Relaxed structures from a DFT study of gaseous Si(NMe2)(OMe)2; name: (dimethylamido)dimethoxosilicon

They can include metastable forms and fragments. An ion may have rearranged or come apart. Learned potentials proposed many of the starting structures.

The neutral form of Si(NMe2)(OMe)2 (4 C, 12 H, 1 N, 2 O and 1 Si atoms, doublet), relaxed in ωB97X-D3(BJ):
20
pbc="F F F"
Si 0.225 -0.844 0.341
C 1.906 1.327 0.577
N 0.576 0.78 0.78
C -0.233 1.537 1.719
H 2.479 0.694 -0.116
H 2.474 1.4 1.524
H 1.844 2.342 0.144
H -0.38 2.569 1.35
H -1.222 1.071 1.829
H 0.241 1.601 2.717
C 0.535 -0.402 -2.297
O 0.875 -1.162 -1.142
H 0.973 -0.894 -3.178
H -0.559 -0.34 -2.428
H 0.934 0.624 -2.226
C -2.154 -2.11 0.072
O -1.428 -0.916 0.318
H -1.976 -2.86 0.861
H -3.227 -1.864 0.057
H -1.88 -2.555 -0.9

The cation of Si(NMe2)(OMe)2 (4 C, 12 H, 1 N, 2 O and 1 Si atoms, charge +1, singlet), relaxed in ωB97X-D3(BJ):
20
pbc="F F F"
Si -0.284 -0.339 0.056
C -0.601 2.122 1.19
N 0.179 1.207 0.336
C 1.396 1.806 -0.233
H -1.493 1.618 1.582
H -0.913 2.997 0.6
H 0.021 2.458 2.033
H 2.064 2.134 0.578
H 1.936 1.084 -0.859
H 1.129 2.675 -0.852
C 1.662 -1.533 -1.651
O 0.487 -1.37 -0.833
H 1.653 -2.565 -2.022
H 1.623 -0.833 -2.496
H 2.561 -1.362 -1.044
C -2.318 -2.093 0.717
O -1.612 -0.827 0.736
H -2.387 -2.449 1.753
H -3.321 -1.906 0.314
H -1.784 -2.823 0.095

The anion of Si(NMe2)(OMe)2 (4 C, 12 H, 1 N, 2 O and 1 Si atoms, charge -1, singlet), relaxed in ωB97X-D3(BJ):
20
pbc="F F F"
Si -0.038 0.682 -0.742
C 2.169 0.934 0.986
N 1.046 0.135 0.582
C 0.572 -0.74 1.624
H 2.461 1.605 0.159
H 1.957 1.573 1.876
H 3.052 0.309 1.248
H 0.241 -0.188 2.534
H 1.36 -1.456 1.948
H -0.289 -1.318 1.255
C -2.616 1.429 -0.417
O -1.411 1.141 0.224
H -2.469 2.04 -1.335
H -3.279 2 0.264
H -3.154 0.508 -0.724
C 0.103 -1.751 -1.915
O -0.704 -0.876 -1.188
H 0.854 -2.258 -1.272
H -0.521 -2.535 -2.388
H 0.667 -1.234 -2.722
